Relaxed surfaces of Th2CN (R-3m)

Miller indices refer to the conventional cell with roughly a = 3.7 Å, c = 18.2 Å. A slab's termination, or an adsorbate's site, needn't be the most stable one. Unless it was free, the lattice is the bulk crystal's, which may come from another functional.

A (10-14) slab (6 C, 6 N and 12 Th atoms), relaxed in r2SCAN:
24
Lattice="3.7435 0 0 0 7.45 0 0 0 28.8296" pbc="T T F"
Th 0 3.661 7.915
Th 0 7.41 7.898
C 1.872 1.798 8.026
N 1.872 5.561 8.058
N 0 7.394 10.179
C 0 3.682 10.304
Th 1.872 1.816 10.514
Th 1.872 5.548 10.494
N 1.872 1.857 13.098
C 1.872 5.556 13.113
Th 0 7.439 13.142
Th 0 3.696 13.155
C 0 0.013 15.716
Th 1.872 1.873 15.674
N 0 3.712 15.731
Th 1.872 5.58 15.688
Th 0 0.02 18.336
Th 0 3.753 18.316
C 1.872 1.887 18.526
N 1.872 5.625 18.65
N 0 0.008 20.772
C 0 3.771 20.804
Th 1.872 1.908 20.914
Th 1.872 5.609 20.932

A (10-17) slab (14 C, 14 N and 28 Th atoms), relaxed in r2SCAN:
56
Lattice="7.4871 0 0 -1.8718 9.6975 0 0 0 29.8196" pbc="T T F"
N -0.004 5.186 8.293
Th 1.781 3.832 8.42
Th 5.709 3.832 8.42
C 0.009 2.165 9.044
C 3.728 2.076 9.094
Th 1.891 0.334 9.428
Th 5.599 0.329 9.434
N 1.907 8.43 10.019
N 5.563 8.39 10.037
Th -0.006 6.462 10.233
Th 3.747 6.526 10.39
C 1.887 4.654 10.733
C 5.599 4.65 10.734
Th 3.744 2.869 11.416
Th -0.002 2.846 11.47
N 1.867 0.968 11.659
N 5.62 0.993 11.684
Th 1.858 8.957 12.41
Th 5.628 8.959 12.409
C 3.745 7.12 12.755
C -0.001 7.137 12.857
Th 1.862 5.373 13.406
Th 5.623 5.37 13.409
N 0.002 3.642 13.94
N 3.743 3.621 13.933
Th 1.872 1.807 14.418
Th 5.614 1.804 14.412
C 3.749 0.012 14.9
C 5.609 9.685 14.919
Th 0 7.89 15.402
Th 3.745 7.894 15.407
N 1.869 6.056 15.88
N 5.616 6.076 15.887
Th 0.01 4.324 16.413
Th 3.735 4.328 16.411
C 1.873 2.561 16.962
C 5.614 2.577 17.065
Th 0.014 0.741 17.409
Th 3.731 0.739 17.41
N 3.739 8.705 18.136
N 0.005 8.729 18.16
Th 1.874 6.852 18.349
Th 5.615 6.828 18.403
C -0.015 5.044 19.087
C 3.76 5.047 19.085
Th 5.612 3.171 19.429
Th 1.878 3.236 19.587
N -0.035 1.267 19.8
N 3.795 1.307 19.783
Th -0.02 9.363 20.392
Th 3.76 9.368 20.385
C 5.631 7.622 20.725
C 1.863 7.532 20.776
Th 0.091 5.865 21.4
Th 3.649 5.866 21.4
N 1.876 4.512 21.526

A (20-25) slab (14 C, 14 N and 28 Th atoms), relaxed in r2SCAN:
56
Lattice="7.4871 0 0 -1.8718 13.2839 0 0 0 25.9859" pbc="T T F"
N 0.001 8.898 8.261
Th 1.794 10.241 8.28
Th 5.712 10.248 8.281
C 0.024 11.941 8.755
C 3.725 12.057 8.806
Th 3.775 0.522 9.049
Th -0.014 0.551 9.046
N 5.68 2.241 9.502
N 1.794 2.347 9.525
Th 0.006 4.143 9.749
Th 3.729 4.14 9.763
C 1.891 5.848 10.229
C 5.589 5.857 10.235
Th -0.001 7.753 10.278
Th 3.744 7.684 10.411
N 1.91 9.604 10.531
N 5.584 9.611 10.524
Th 3.749 11.412 11.169
Th 0.004 11.463 11.226
C 0 0.047 11.422
C 3.75 0.031 11.407
Th 1.881 1.833 11.924
Th 5.605 1.842 11.925
N -0.004 3.69 12.028
N 3.742 3.679 12.025
Th 1.871 5.466 12.679
Th 5.612 5.465 12.675
C 3.74 7.324 12.868
C 0.003 7.278 13.118
Th 1.872 9.137 13.307
Th 5.619 9.137 13.311
N 0.001 10.923 13.961
N 3.747 10.913 13.958
Th 1.862 12.77 14.062
Th 5.625 12.76 14.061
C 1.865 1.288 14.579
C 5.615 1.272 14.563
Th 3.74 3.14 14.76
Th -0.006 3.191 14.817
N 1.834 4.999 15.455
N 5.646 4.991 15.461
Th -0.001 6.919 15.575
Th 3.744 6.849 15.708
C 5.641 8.745 15.751
C 1.852 8.754 15.757
Th 0.015 10.463 16.223
Th 3.737 10.46 16.237
N 1.949 12.255 16.461
N 5.551 12.362 16.484
Th 1.84 0.797 16.937
Th 5.63 0.768 16.94
C 0.019 2.546 17.18
C 3.719 2.662 17.231
Th 1.95 4.362 17.706
Th 5.518 4.354 17.705
N 3.743 5.705 17.725

A (10-17) slab (7 C, 7 N and 14 Th atoms), relaxed in r2SCAN with the first 10 atoms held:
28
Lattice="3.7435 0 0 -1.8718 9.6975 0 0 0 29.3173" pbc="T T F"
Th 1.872 8.965 12.369
C 0 7.168 12.881
Th 1.872 5.372 13.393
N 0 3.584 13.896
Th 1.872 1.796 14.398
C 0 0 14.91
Th 0 7.901 15.422
N 1.872 6.113 15.924
Th 0 4.325 16.426
C 1.872 2.529 16.938
Th 1.872 3.918 8.342
N 0 5.204 8.329
C 0 2.026 9.09
Th 1.872 0.356 9.374
N 1.872 8.428 10.035
Th 0 6.463 10.227
C 1.872 4.673 10.835
Th 0 2.856 11.387
N 1.872 1.007 11.663
Th 0 0.731 17.391
N 0 8.703 18.158
Th 1.872 6.822 18.374
C 0 5.06 19.127
Th 1.872 3.159 19.427
N 0 1.323 19.783
Th 0 9.374 20.367
C 1.872 7.494 20.829
Th 0 5.957 21.356

A (01-12) slab (5 C, 5 N and 10 Th atoms), relaxed in r2SCAN:
20
Lattice="3.7435 0 0 0 6.4411 0 0 0 30.8943" pbc="T T F"
Th 0 3.716 8.149
C 1.872 4.754 9.223
N 0 2.216 9.738
Th 0 6.309 10.727
Th 1.872 3.044 11.114
N 1.872 0.784 12.15
C 0 4.384 12.362
Th 1.872 5.365 13.892
Th 0 2.071 14.04
C 1.872 3.178 15.447
N 0 6.398 15.447
Th 0 4.284 16.855
Th 1.872 0.99 17.002
C 0 1.971 18.533
N 1.872 5.571 18.744
Th 1.872 3.312 19.78
Th 0 0.046 20.167
N 0 4.139 21.156
C 1.872 1.601 21.671
Th 0 2.639 22.746

A (10-12) slab (11 C, 11 N and 22 Th atoms), relaxed in r2SCAN:
44
Lattice="3.7435 0 0 0 19.3234 0 0 0 26.8139" pbc="T T F"
Th 0 4.547 7.96
C 1.872 6.065 8.525
N 0 16.224 8.788
Th 1.872 17.493 8.808
Th 0 7.913 9.059
C 0 0.046 9.544
N 1.872 9.583 9.651
Th 1.872 1.699 9.811
N 0 3.696 10.038
Th 0 11.388 9.999
C 1.872 13.024 10.595
Th 0 14.942 10.678
Th 1.872 5.347 10.99
N 1.872 16.746 11.18
C 0 7.185 11.367
Th 0 18.604 11.844
Th 1.872 8.939 12.032
C 1.872 1.119 12.215
N 0 10.781 12.234
Th 0 2.9 12.826
Th 1.872 12.548 13.005
N 1.872 4.671 13.407
C 0 14.333 13.407
Th 1.872 16.118 13.809
Th 0 6.442 13.988
C 1.872 8.223 14.599
N 0 17.885 14.58
Th 1.872 0.403 14.782
Th 0 10.062 14.97
C 0 2.157 15.447
N 1.872 11.919 15.634
Th 1.872 3.995 15.823
Th 0 13.724 16.136
C 1.872 15.641 16.219
N 0 5.646 16.776
Th 0 17.277 16.815
Th 1.872 7.643 17.003
N 1.872 19.082 17.163
C 0 9.296 17.27
Th 0 1.429 17.755
Th 1.872 11.172 18.006
N 0 12.441 18.026
C 1.872 3.277 18.289
Th 0 4.795 18.853

A (1 0 -1 10) slab (7 C, 7 N and 14 Th atoms), relaxed in r2SCAN:
28
Lattice="3.7435 0 0 0 12.3936 0 0 0 26.7415" pbc="T T F"
Th 0 6.464 8.034
C 1.872 5.059 8.786
N 0 10.876 9.137
Th 1.872 9.609 9.312
Th 0 3.315 9.557
C 0 7.648 10.089
N 1.872 1.881 10.406
Th 0 12.367 10.832
Th 1.872 6.137 11.121
N 0 4.327 11.648
C 1.872 10.649 11.691
Th 0 8.945 12.532
Th 1.872 2.773 12.683
C 0 1.086 13.371
N 1.872 7.283 13.371
Th 1.872 11.793 14.059
Th 0 5.621 14.209
C 1.872 3.917 15.05
N 0 10.238 15.094
Th 1.872 8.429 15.621
Th 0 2.198 15.909
N 1.872 0.292 16.335
C 0 6.918 16.652
Th 0 11.251 17.185
Th 1.872 4.957 17.43
N 0 3.69 17.604
C 1.872 9.507 17.956
Th 0 8.102 18.707

A (11-26) slab (7 C, 7 N and 14 Th atoms), relaxed in r2SCAN:
28
Lattice="6.484 0 0 2.1613 7.1296 0 0 0 26.7774" pbc="T T F"
Th 6.9 3.73 7.984
N 1.232 1.853 8.895
C 2.198 4.862 8.88
Th 4.194 6.497 9.412
Th 3.35 2.795 9.554
C 5.548 4.217 9.92
N 3.931 0.485 10.363
Th 7.524 5.542 10.977
Th 6.51 1.922 11.055
N 3.261 6.761 11.55
C 2.214 3.184 11.742
Th 4.329 4.468 12.64
Th 3.226 0.89 12.652
C 5.403 2.216 13.389
N 6.484 5.78 13.389
Th 1.096 3.541 14.126
Th 2.155 7.093 14.137
C 2.109 1.247 15.035
N 3.223 4.799 15.227
Th 4.296 2.509 15.722
Th 5.444 6.018 15.8
N 6.876 3.946 16.415
C 5.259 0.214 16.857
Th 0.973 1.636 17.223
Th 2.29 5.063 17.365
N 3.09 2.578 17.883
C 4.286 6.698 17.897
Th 3.906 0.701 18.793

A (10-11) slab (10 C, 10 N and 20 Th atoms), relaxed in r2SCAN:
40
Lattice="3.7435 0 0 0 12.3263 0 0 0 31.5788" pbc="T T F"
N 0 9.36 8.437
Th 1.872 10.612 8.649
Th 0 4.535 8.794
C 1.872 5.861 9.505
C 0 12.31 9.704
Th 0 7.826 10.119
Th 1.872 1.553 10.242
N 0 3.426 10.786
N 1.872 9.477 10.88
Th 1.872 4.999 11.901
Th 0 11.15 11.854
C 1.872 0.597 12.552
C 0 6.74 12.584
Th 0 2.263 13.425
Th 1.872 8.379 13.384
N 0 10.092 14.187
N 1.872 3.904 14.274
Th 0 5.604 15.024
Th 1.872 11.771 15.002
C 0 1.137 15.789
C 1.872 7.3 15.789
Th 1.872 2.829 16.576
Th 0 8.997 16.555
N 1.872 10.696 17.304
N 0 4.508 17.391
Th 0 0.011 18.154
Th 1.872 6.221 18.195
C 1.872 1.677 19.027
C 0 7.86 18.995
Th 0 3.45 19.725
Th 1.872 9.601 19.678
N 1.872 5.123 20.698
N 0 11.174 20.793
Th 1.872 0.72 21.337
Th 0 6.774 21.46
C 0 2.29 21.875
C 1.872 8.739 22.074
Th 0 10.065 22.784
Th 1.872 3.988 22.929
N 0 5.24 23.142
